Relaxed structures: In3Zr on amorphous ZrO2

The learned potential PET-MAD made the oxide and the electrode by melting and quenching. DFT then relaxed the atoms toward forces of 0.1 eV/Å.

A periodic stack of oxide and electrode (In36O84Zr54), relaxed in r2SCAN:
174
Lattice="10.5 0 0 0 10.5 0 0 0 26.3811" pbc="T T T"
O 0.071 8.109 0.046
Zr 6.867 8.165 0.402
Zr 8.1 1.436 0.473
Zr 3.776 3.019 0.509
Zr 4.135 10.118 0.474
O 0.5 4.959 0.618
O 7.426 3.472 0.892
O 5.888 6.37 0.975
O 7.338 10.082 1.02
O 1.903 2.406 1.16
O 9.816 2.455 1.305
Zr 10.069 6.499 1.254
O 2.304 10.089 1.485
O 5.077 8.687 1.609
O 4.74 1.3 1.728
O 4.098 4.536 1.831
O 2.424 7.342 1.778
O 8.198 7.854 2.011
O 10.399 10.296 1.994
Zr 4.249 6.957 2.362
O 8.892 5.323 2.507
O 7.875 1.335 2.643
Zr 8.549 9.687 2.732
Zr 0.908 1.671 2.76
Zr 8.288 3.386 2.85
Zr 1.622 8.744 3.109
O 10.473 7.415 3.168
Zr 5.758 0.976 3.514
O 6.157 3.066 3.65
O 2.514 2.648 3.838
Zr 3.95 4.155 3.811
O 3.573 8.493 3.764
O 6.744 9.729 3.813
O 10.092 2.828 3.903
O 1.377 0.152 4.123
O 2.704 5.679 4.075
O 5.301 5.982 4.079
Zr 8.957 6.383 4.264
O 8.176 4.356 4.742
O 9.264 9.711 4.676
O 4.232 0.596 4.816
O 7.629 7.445 5.323
O 1.467 8.331 5.362
O 6.869 1.196 5.512
O 10.319 5.708 5.539
O 4.453 3.332 5.595
Zr 3.625 9.184 5.66
Zr 2.743 1.967 5.821
Zr 6.595 3.244 5.768
Zr 1.871 6.088 5.833
Zr 7.433 9.74 5.792
Zr 10.105 3.523 5.882
Zr 5.735 6.692 5.904
O 1.665 4.017 6.138
Zr 0.373 10.129 6.061
O 0.525 1.687 6.19
O 3.74 7.07 6.237
O 5.602 8.837 6.233
O 2.466 0.052 6.608
O 6.375 5.055 6.877
O 8.363 3.182 7
O 8.998 9.974 7.159
In 4.611 2.434 8.529
Zr 7.28 3.953 8.651
In 2.201 6.438 8.845
In 1.472 9.578 9.065
Zr 9.035 9.749 9.191
In 10.294 4.803 9.419
In 7.951 6.755 9.646
In 6.077 8.874 9.813
In 4.499 5.103 9.979
In 9.699 2.003 10.174
In 6.785 1.217 10.309
In 2.059 3.052 10.516
In 3.454 0.546 10.579
In 0.072 7.61 10.758
In 3.39 8.118 11.065
In 7.59 4.214 11.536
Zr 0.596 0.041 12.041
Zr 4.843 2.859 11.961
Zr 1.999 5.604 12.078
Zr 5.902 6.714 12.149
In 8.251 8.894 12.167
Zr 5.401 10.032 12.716
In 10.128 3.242 12.907
In 8.495 5.943 13.721
In 8.203 0.772 13.768
In 0.472 7.942 13.758
In 2.509 3.159 13.936
Zr 3.51 7.376 14.087
In 2.697 0.025 14.184
In 5.342 4.809 14.43
In 5.417 1.883 14.722
In 6.6 8.08 14.835
Zr 0.455 5.164 15.155
Zr 0.278 1.448 15.303
In 8.157 3.274 15.622
In 9.222 7.345 16.438
In 4.192 9.152 16.397
In 8.711 10.332 16.634
In 2.798 4.67 16.783
In 1.682 7.521 16.78
In 3.042 1.719 16.943
In 5.168 6.336 16.964
In 5.997 0.724 17.392
In 10.464 3.308 17.546
Zr 5.457 3.503 17.624
In 1.006 10.15 17.684
In 8.024 5.226 17.901
Zr 6.89 8.449 17.904
O 2.05 6.456 19.242
O 5.308 3.348 19.631
O 9.531 6.083 19.835
O 7.407 8.57 19.866
O 0.736 0.091 19.961
O 8.513 1.694 20.032
O 1.73 3.265 19.951
Zr 0.742 5.116 20.016
O 4.043 8.884 20.14
Zr 0.083 2.043 20.308
Zr 3.308 7.101 20.609
O 3.497 1.547 20.737
O 6.228 0.734 20.783
Zr 6.957 2.929 20.784
Zr 8.042 10.319 20.82
Zr 3.55 3.521 20.973
O 4.561 5.596 21.073
Zr 8.316 6.943 21.106
O 9.444 8.65 21.338
Zr 4.413 10.468 21.346
O 10.072 3.678 21.453
O 7.497 4.823 21.502
O 2.035 5.262 21.635
Zr 0.661 9.611 21.742
O 1.931 7.991 21.871
O 9.913 0.793 22.09
O 6.558 7.27 22.147
O 5.356 3.482 22.3
O 7.721 2.287 22.698
O 2.358 10.36 22.749
Zr 5.756 5.554 22.828
O 4.526 8.845 22.838
O 7.548 9.987 22.777
O 2.714 3.11 22.867
O 9.147 6.313 22.975
O 4.761 1.043 23.215
Zr 9.011 4.069 23.166
O 3.756 6.287 23.614
Zr 2.106 5.017 23.716
Zr 2.817 8.218 23.765
Zr 6.338 8.589 23.777
O 10.424 9.341 23.872
Zr 8.931 0.587 23.96
Zr 2.808 1.415 23.966
Zr 5.995 2.405 24.024
O 7.158 4.382 24.113
O 0.223 4.47 24.239
O 1.298 6.9 24.284
Zr 9.761 7.488 24.544
O 6.188 6.674 24.662
O 9.288 2.57 24.793
O 8.03 8.616 25.004
O 7.12 1.123 25.079
O 1.18 1.26 25.155
O 2.499 3.715 25.379
O 2.652 9.424 25.402
O 5.247 3.709 25.533
O 5.418 9.165 25.511
O 4.024 1.345 25.641
O 9.458 0.261 25.924
Zr 0.479 3.207 26.008
Zr 6.784 5.072 26.083
O 8.573 6.271 26.107
Zr 0.814 10.009 26.335

A periodic stack of oxide and electrode (In36O84Zr54), relaxed in r2SCAN:
174
Lattice="10.5 0 0 0 10.5 0 0 0 27.0085" pbc="T T T"
Zr 8.262 9.252 0.03
O 4.746 10.104 0.015
O 3.999 3.062 0.149
O 9.052 4.159 0.085
Zr 6.612 6.141 0.105
Zr 1.666 5.479 0.196
Zr 3.791 8.37 0.187
Zr 7.911 2.388 0.268
O 0.618 0.863 0.493
Zr 2.114 2.241 0.767
O 4.847 6.614 0.824
O 8.511 0.574 0.939
O 6.04 1.6 0.852
O 6.738 4.208 1.159
O 2.411 7.116 1.326
O 6.716 8.896 1.329
O 8.123 6.547 1.446
O 0.148 6.022 1.574
O 1.895 4.056 1.677
O 9.485 8.938 1.829
O 3.567 1.161 1.91
Zr 5.077 3.352 1.883
Zr 5.492 0.011 2.177
Zr 9.054 4.814 2.158
Zr 10.047 0.557 2.294
O 8.899 2.619 2.345
O 4.152 8.879 2.302
Zr 0.697 7.735 2.563
O 1.186 1.88 2.855
Zr 7.736 8.048 2.95
O 1.169 9.744 2.887
O 3.945 4.727 2.987
Zr 4.138 6.831 2.982
O 6.199 6.689 3.187
O 5.653 2.099 3.296
O 7.06 10.035 3.461
Zr 2.635 0.505 3.635
O 10.383 4.22 3.736
Zr 1.916 3.87 3.794
O 7.799 4.567 3.925
O 2.151 7.141 3.928
O 9.65 7.288 3.882
O 9.437 0.719 4.285
O 3.112 2.4 4.485
Zr 8.874 2.821 4.494
O 4.464 10.498 4.475
O 4.496 6.75 5.029
O 7.454 8.047 5.002
Zr 6.51 5.836 5.111
Zr 5.137 2.399 5.313
Zr 7.441 10.189 5.45
O 7.243 1.783 5.477
O 2.16 4.776 5.632
O 1.986 10.45 5.59
O 5.533 4.245 5.747
O 10.367 2.493 5.892
Zr 2.536 6.76 5.896
Zr 9.302 7.408 5.932
Zr 0.178 0.504 6.088
O 9.238 9.533 6.324
O 8.069 5.963 6.399
O 0.668 7.169 6.459
Zr 4.1 10.04 6.483
O 6.03 9.722 6.691
O 4.347 1.454 6.869
O 3.303 8.226 7.15
In 1.426 3.491 7.483
In 0.397 0.932 9.068
In 3.39 7.987 9.408
In 6.296 8.408 9.941
In 10.369 3.862 9.999
In 4.286 0.338 10.213
In 9.052 9.281 10.288
In 2.925 5.498 10.885
In 10.418 6.784 10.874
In 1.628 9.628 11.11
In 7.137 0.785 11.173
In 2.306 2.416 11.64
In 5.195 2.844 11.617
In 5.976 5.843 11.743
Zr 10.004 1.369 11.821
In 8.148 3.682 12.036
Zr 0.727 4.708 12.847
In 7.167 8.571 12.794
In 4.306 9.515 12.918
Zr 10.201 8.658 13.282
In 2.442 7.199 13.448
In 8.628 6.051 13.598
Zr 3.765 4.419 13.654
In 1.309 0.785 14.151
In 6.389 3.519 14.549
In 8.536 0.55 14.61
In 4.17 1.377 14.826
In 5.491 6.664 14.766
Zr 9.425 3.421 15.11
Zr 0.339 6.397 15.495
In 1.844 3.513 15.635
Zr 7.936 8.173 15.706
Zr 3.103 9.155 15.787
In 0.213 9.357 16.172
In 3.151 6.067 16.515
In 5.831 10.038 16.784
In 7.955 5.467 16.896
In 7.446 2.523 17.168
In 0.181 1.872 17.458
In 4.821 3.902 17.569
In 3.149 1.441 17.722
Zr 8.465 10.391 18.045
In 0.331 4.741 18.061
Zr 5.542 7.068 18.084
In 9.655 7.655 18.219
In 3.768 9.328 18.796
Zr 0.905 10.018 18.977
Zr 2.08 6.975 19.117
Zr 6.148 1.498 19.829
O 7.814 0.2 19.957
O 7.529 2.905 20.137
O 5.583 6.567 20.12
O 2.985 5.196 20.454
O 4.85 2.734 20.942
Zr 4.857 4.793 20.945
O 7.588 8.201 21.028
O 0.39 10.178 21.015
O 1.318 7.078 21.065
O 5.396 0.021 21.21
O 0.239 3.076 21.208
Zr 5.494 8.456 21.198
Zr 1.103 4.963 21.357
O 9.493 5.3 21.452
Zr 8.649 3.361 21.649
Zr 8.825 9.811 21.556
O 2.738 0.189 22.065
O 6.932 4.849 22.072
Zr 1.752 8.839 22.096
Zr 8.112 6.61 22.291
O 3.756 8.04 22.264
O 9.191 1.325 22.378
Zr 0.972 1.476 22.376
Zr 4.374 1.361 22.576
O 2.667 2.618 22.605
O 9.717 8.14 22.629
O 6.508 2.091 22.861
O 4.524 5.072 22.981
O 6.254 7.537 23.073
O 1.856 5.182 23.214
O 7.605 9.914 23.222
O 0.772 10.372 23.714
O 8.378 3.502 23.771
Zr 6.183 3.96 23.928
Zr 3.51 6.666 23.895
O 1.722 7.738 23.875
O 0.594 2.858 23.982
Zr 7.901 1.288 24.135
O 8.941 6.059 24.081
O 4.961 0.17 24.244
O 4.422 2.793 24.362
Zr 2.503 3.625 24.468
Zr 10.307 7.48 24.536
Zr 6.173 8.958 24.558
Zr 9.825 4.022 25.181
O 4.475 7.885 25.243
O 6.373 5.191 25.414
O 6.653 2.467 25.521
O 3.022 5.479 25.545
O 9.208 1.97 25.675
O 7.259 10.421 25.682
Zr 1.086 10.468 25.706
O 2.651 1.323 25.814
O 0.282 5.929 25.785
O 9.905 9.012 25.789
O 7.246 7.797 25.93
Zr 4.861 1.412 26.033
O 1.285 3.597 26.262
O 2.074 8.974 26.401

A periodic stack of oxide and electrode (In36O84Zr54), relaxed in r2SCAN:
174
Lattice="10.5 0 0 0 10.5 0 0 0 26.9425" pbc="T T T"
O 4.774 2.464 0.106
Zr 4.006 7.239 0.447
O 2.742 0.537 0.472
Zr 7.082 5.608 0.452
Zr 8.906 9.103 0.484
Zr 10.023 4.105 0.616
O 5.028 9.076 0.677
O 8.689 2.335 0.788
O 1.233 2.764 0.794
O 2.223 8.22 1.003
O 0.161 10.489 1.203
Zr 6.645 2.183 1.284
O 0.879 5.305 1.262
O 7.461 7.87 1.354
O 5.399 6.22 1.528
O 10.025 7.889 1.627
O 3.293 4.013 1.745
O 6.458 4.079 1.822
O 8.018 10.332 1.89
O 8.609 5.371 1.963
O 5.364 0.878 2.138
Zr 2.219 9.878 2.164
Zr 1.274 6.845 2.452
Zr 6.161 9.363 2.469
Zr 9.578 1.24 2.553
O 3.434 6.869 2.734
O 10.066 3.278 2.766
Zr 1.76 3.251 2.964
Zr 4.522 5.012 3.012
Zr 8.59 7.284 3.128
O 1.383 1.116 3.199
O 7.636 2.09 3.24
O 4.103 9.558 3.311
Zr 8.003 4.135 3.558
O 1.882 5.091 3.74
O 1.665 8.722 3.683
O 6.569 7.912 3.807
O 3.803 2.927 3.906
O 10.443 6.795 3.936
O 6.072 4.393 4.22
Zr 4.605 1.095 4.317
O 6.475 10.448 4.401
O 9.61 0.968 4.538
O 8.91 8.731 4.534
O 8.186 5.847 4.599
Zr 3.596 7.846 4.7
O 4.126 5.765 4.959
O 1.305 2.979 5.214
Zr 1.139 0.895 5.304
O 3.082 0.488 5.38
Zr 7.714 1.426 5.358
O 8.357 3.418 5.569
O 5.724 2.12 5.747
Zr 10.466 7.909 5.724
Zr 7.124 8.741 5.739
Zr 1.818 5.013 5.768
O 2.034 7.18 5.788
Zr 5.158 4.135 6.022
O 5.049 8.439 6.026
O 0.536 9.731 6.253
O 0.012 5.607 6.401
Zr 8.471 5.335 6.619
O 8.524 7.432 6.697
O 7.81 10.437 6.658
O 3.323 4.313 6.979
O 6.485 5.07 7.056
In 4.936 8.819 8.375
In 3.393 5.061 9.006
In 7.579 10.005 9.071
In 1 6.617 9.469
In 3.254 0.54 9.579
In 9.133 4.835 9.757
In 6.135 6.303 9.824
In 5.284 2.747 9.872
In 8.066 2.219 10.166
In 0.52 1.157 10.483
In 8.59 7.708 10.571
In 3.445 7.778 10.689
In 1.448 3.852 10.756
In 5.758 10.228 11.369
In 0.872 8.965 11.576
Zr 4.155 5.001 11.774
Zr 8.758 10.41 12.095
In 7.452 5.203 12.44
Zr 0.148 6.114 12.413
In 3.89 2.118 12.563
Zr 9.751 3.165 12.609
Zr 5.65 7.528 12.949
Zr 3.431 9.692 13.126
In 6.855 2.247 13.18
In 1.158 1.075 13.579
In 8.687 7.837 13.771
In 1.875 3.944 13.995
In 2.847 6.806 14.095
In 6.59 10.003 14.358
Zr 4.981 4.47 14.738
Zr 0.728 8.87 14.942
In 9.16 0.891 15.056
In 8.264 3.922 15.129
In 4.604 1.513 15.608
In 6.865 6.706 15.587
Zr 0.116 5.754 15.689
Zr 4.377 8.886 15.886
In 2.091 0.433 16.541
In 2.544 4.469 17.043
In 10.486 3.075 17.219
In 2.183 7.38 17.165
In 9.315 7.799 17.264
In 6.949 9.699 17.363
In 7.668 2.12 17.637
Zr 9.957 0.176 17.885
In 5.147 3.821 17.881
Zr 7.87 5.083 17.872
In 5.201 6.898 17.904
O 0.165 0.319 19.744
O 7.966 5.216 19.986
O 0.61 4.35 20.275
O 4.383 9.269 20.347
O 3.057 2.279 20.442
Zr 6.009 5.383 20.628
O 1.915 7.683 20.603
Zr 2.489 4.099 20.782
O 3.916 5.582 20.771
Zr 3.464 0.448 21.001
O 6.009 7.334 21.032
O 7.69 0.238 21.13
O 8.593 2.663 21.21
Zr 9.441 4.556 21.237
Zr 9.783 0.919 21.375
Zr 3.729 7.536 21.421
Zr 6.251 9.368 21.459
O 5.257 0.799 21.841
O 9.882 6.41 22.03
O 6.237 3.963 22.094
Zr 0.613 7.936 22.076
Zr 6.954 1.965 22.222
O 0.619 2.079 22.34
O 9.997 9.603 22.281
O 2.376 9.994 22.298
O 2.333 4.365 22.769
O 4.781 8.703 22.924
O 2.367 7.433 23.129
O 7.31 8.882 23.171
O 9.514 4.2 23.33
O 4.855 6.13 23.401
O 8.5 1.04 23.556
Zr 0.875 3.317 23.876
O 7.434 6.05 23.918
O 6.569 2.491 24.128
O 10.268 7.869 24.16
Zr 2.968 9.369 24.173
Zr 9.006 9.514 24.164
Zr 6.023 4.467 24.292
Zr 6.073 7.609 24.302
Zr 9.508 6.007 24.404
Zr 3.006 5.869 24.48
O 0.985 5.271 24.767
O 4.364 0.048 24.878
O 4.14 4.144 24.901
O 1.364 10.136 25.052
O 2.09 2.395 25.273
O 3.762 7.788 25.307
Zr 8.114 1.99 25.453
O 10.08 2.76 25.614
O 7.991 8.43 25.627
O 9.363 0.167 25.9
O 5.843 6.399 25.972
O 7.097 3.887 26.111
O 9.072 5.57 26.343
Zr 0.852 1.034 26.38
O 6.752 0.906 26.532
O 3.054 5.626 26.552
Zr 4.681 0.427 26.737
Zr 3.135 3.523 26.719
